Relaxed structures: Pm-3m CsBr(110) on C2/m BaBiO3(10-1)

2 cells of CsBr(110) on 1 of BaBiO3(10-1), with [1-10] along [010]; the film is strained by +1.5% and +1.3% in the plane and −0.6% along its normal. The learned potential PET-MAD placed the film on the substrate, for up to three pairs of terminations. DFT then relaxed up to 6 Å on each side of the interface, with the rest of the substrate held and the rest of the film rigid, and the same atoms of each slab alone.

The interface (16 Ba, 16 Bi, 12 Br, 12 Cs and 48 O atoms), relaxed in r2SCAN+rVV10:
104
Lattice="6.1331 0 0 0 8.6556 0 0 0 56" pbc="T T F"
O 1.368 4.57 7.287
O 4.737 4.576 7.28
Bi 3.058 0.148 8.384
Ba 6.117 2.633 8.373
Bi 3.056 4.475 8.364
Ba 6.12 6.391 8.433
O 3.075 2.362 8.467
O 3.054 6.538 8.875
O 1.523 0.304 9.763
O 4.564 0.287 9.799
O 1.545 4.189 10.092
O 4.594 4.196 10.092
O 0.002 6.518 11.103
Ba 3.062 2.281 11.37
Bi 6.129 0.086 11.464
Bi 0 4.454 11.534
Ba 3.065 6.551 11.515
O 6.13 2.384 11.872
O 1.487 4.775 12.98
O 4.646 4.775 12.98
O 1.579 8.407 13.115
O 4.554 8.407 13.115
O 3.067 2.17 14.144
Bi 3.067 0.09 14.596
Ba 0 2.246 14.637
Bi 3.067 4.418 14.596
Ba 0 6.59 14.556
O 3.067 6.667 15.048
O 1.579 0.429 16.078
O 4.554 0.429 16.078
O 1.487 4.061 16.213
O 4.646 4.061 16.213
O 0 6.479 17.242
Bi 0 0.072 17.694
Ba 3.067 2.245 17.653
Bi 0 4.4 17.694
Ba 3.067 6.555 17.735
O 0 2.321 18.146
O 1.487 4.739 19.175
O 4.646 4.739 19.175
O 1.579 8.371 19.311
O 4.554 8.371 19.311
O 3.067 2.133 20.34
Bi 3.067 0.054 20.792
Ba 0 2.209 20.833
Bi 3.067 4.382 20.792
Ba 0 6.554 20.751
O 3.067 6.63 21.244
O 1.579 0.393 22.273
O 4.554 0.393 22.273
O 1.487 4.025 22.408
O 4.646 4.025 22.408
O 0 6.443 23.438
Ba 3.067 2.209 23.849
Bi 0 0.036 23.89
Bi 0 4.364 23.89
Ba 3.067 6.519 23.93
O 0 2.285 24.342
O 1.487 4.702 25.371
O 4.646 4.702 25.371
O 1.579 8.335 25.506
O 4.554 8.335 25.506
O 3.02 2.069 26.589
Ba 0.005 6.524 26.929
Bi 3.055 0 26.963
Ba 6.089 2.158 27.047
Bi 3.007 4.353 27.054
O 3.07 6.59 27.403
O 1.141 4.234 28.332
O 1.469 0.237 28.382
O 4.557 0.335 28.441
O 4.311 4.082 29.004
O 5.953 6.57 29.566
Bi 6.086 4.319 30.045
Bi 6.132 8.639 30.011
O 0.127 2.109 30.131
Ba 3.128 6.677 30.112
Ba 3.054 1.831 30.338
O 1.558 8.419 31.261
O 4.575 8.56 31.291
Br 3.113 4.397 32.604
Cs 6.127 2.025 33.443
Cs 0.012 6.873 33.469
Br 3.059 0.262 34.056
Br 0.006 4.511 36.416
Br 0.001 0.184 36.728
Cs 3.07 2.4 36.716
Cs 3.072 6.694 36.693
Br 3.07 0.204 39.64
Cs 0.003 2.368 39.64
Br 3.07 4.532 39.64
Cs 0.003 6.695 39.64
Br 0.003 0.204 42.642
Cs 3.07 2.368 42.642
Br 0.003 4.532 42.642
Cs 3.07 6.695 42.642
Br 3.063 0.201 45.657
Cs 0.015 2.375 45.653
Br 3.063 4.529 45.657
Cs 0.015 6.702 45.653
Cs 3.07 2.372 48.641
Cs 3.07 6.7 48.641
Br 0.001 0.203 48.654
Br 0.001 4.531 48.654

The strained slab of Pm-3m CsBr(110) alone (12 Br and 12 Cs atoms), relaxed in r2SCAN+rVV10:
24
Lattice="6.1331 0 0 0 8.6556 0 0 0 28.8" pbc="T T F"
Br 3.058 0.196 6.878
Cs 6.13 2.358 6.891
Br 3.059 4.525 6.877
Cs 6.13 6.694 6.891
Br 6.13 0.196 9.875
Cs 3.067 2.365 9.887
Br 6.13 4.523 9.869
Cs 3.066 6.679 9.884
Br 3.069 0.192 12.91
Cs 0.003 2.356 12.91
Br 3.069 4.52 12.91
Cs 0.003 6.684 12.91
Br 0.003 0.192 15.911
Cs 3.069 2.356 15.911
Br 0.003 4.52 15.911
Cs 3.069 6.684 15.911
Br 3.062 0.189 18.926
Cs 0.014 2.363 18.922
Br 3.062 4.517 18.926
Cs 0.014 6.691 18.922
Br 0 0.192 21.923
Cs 3.069 2.361 21.91
Br 0 4.52 21.923
Cs 3.069 6.688 21.91

The interface (16 Ba, 16 Bi, 12 Br, 12 Cs and 48 O atoms), relaxed in r2SCAN+rVV10:
104
Lattice="6.1331 0 0 0 8.6556 0 0 0 56" pbc="T T F"
O 1.49 0.097 7.291
O 5.371 4.506 7.311
Bi 3.507 4.467 8.128
Ba 0.278 2.336 8.247
O 3.311 2.231 8.251
Ba 0.275 6.613 8.342
Bi 3.131 0.16 8.468
O 3.291 6.722 8.56
O 5.064 0.221 9.299
O 1.375 4.226 9.897
O 4.391 4.359 10.087
O 2.088 0.281 10.247
O 0.04 6.57 11.044
Bi 0.064 0.116 11.424
Ba 3.066 2.462 11.39
Bi 6.121 4.487 11.396
Ba 3.079 6.559 11.411
O 6.054 2.412 11.77
O 1.487 4.775 12.893
O 4.646 4.775 12.893
O 1.579 8.407 13.029
O 4.554 8.407 13.029
O 3.067 2.17 14.058
Bi 3.067 0.09 14.51
Bi 3.067 4.418 14.51
Ba 0 6.59 14.469
Ba 0 2.246 14.551
O 3.067 6.667 14.962
O 1.579 0.429 15.991
O 4.554 0.429 15.991
O 1.487 4.061 16.127
O 4.646 4.061 16.127
O 0 6.479 17.156
Bi 0 0.072 17.608
Ba 3.067 2.245 17.567
Bi 0 4.4 17.608
Ba 3.067 6.555 17.648
O 0 2.321 18.06
O 1.487 4.739 19.089
O 4.646 4.739 19.089
O 1.579 8.371 19.224
O 4.554 8.371 19.224
O 3.067 2.133 20.253
Bi 3.067 0.054 20.706
Ba 0 2.209 20.746
Bi 3.067 4.382 20.706
Ba 0 6.554 20.665
O 3.067 6.63 21.158
O 1.579 0.393 22.187
O 4.554 0.393 22.187
O 1.487 4.025 22.322
O 4.646 4.025 22.322
O 0 6.443 23.351
Bi 0 0.036 23.803
Ba 3.067 2.209 23.762
Bi 0 4.364 23.803
Ba 3.067 6.519 23.844
O 0 2.285 24.255
O 1.487 4.702 25.284
O 4.646 4.702 25.284
O 1.579 8.335 25.42
O 4.554 8.335 25.42
O 3.134 2.058 26.486
Ba 0.03 1.992 26.88
Bi 2.976 4.352 26.906
Ba 6.119 6.556 26.859
Bi 3.078 8.639 26.923
O 2.998 6.548 27.302
O 0.956 4.162 28.053
O 4.855 0.11 28.162
O 1.726 0.284 28.45
O 3.99 4.255 29.224
O 5.903 6.398 29.613
Bi 5.982 4.303 29.785
O 5.843 2.233 30.041
Ba 2.735 6.512 30.104
Bi 5.761 8.646 30.057
Ba 2.743 2.13 30.305
O 3.958 8.588 31.01
O 1.315 4.407 31.147
Br 2.637 2.112 33.68
Cs 5.882 4.278 33.7
Br 2.661 6.442 33.653
Cs 5.514 8.604 33.773
Cs 2.681 4.287 36.642
Br 5.708 2.119 36.678
Br 5.713 6.439 36.682
Cs 2.6 8.6 36.657
Br 2.642 2.115 39.649
Cs 5.709 4.279 39.649
Br 2.642 6.443 39.649
Cs 5.709 8.607 39.649
Br 5.709 2.115 42.65
Cs 2.642 4.279 42.65
Br 5.709 6.443 42.65
Cs 2.642 8.607 42.65
Br 2.636 2.113 45.665
Cs 5.72 4.286 45.661
Br 2.636 6.44 45.665
Cs 5.72 8.614 45.661
Cs 2.642 4.284 48.649
Cs 2.642 8.612 48.649
Br 5.706 2.115 48.662
Br 5.706 6.443 48.662
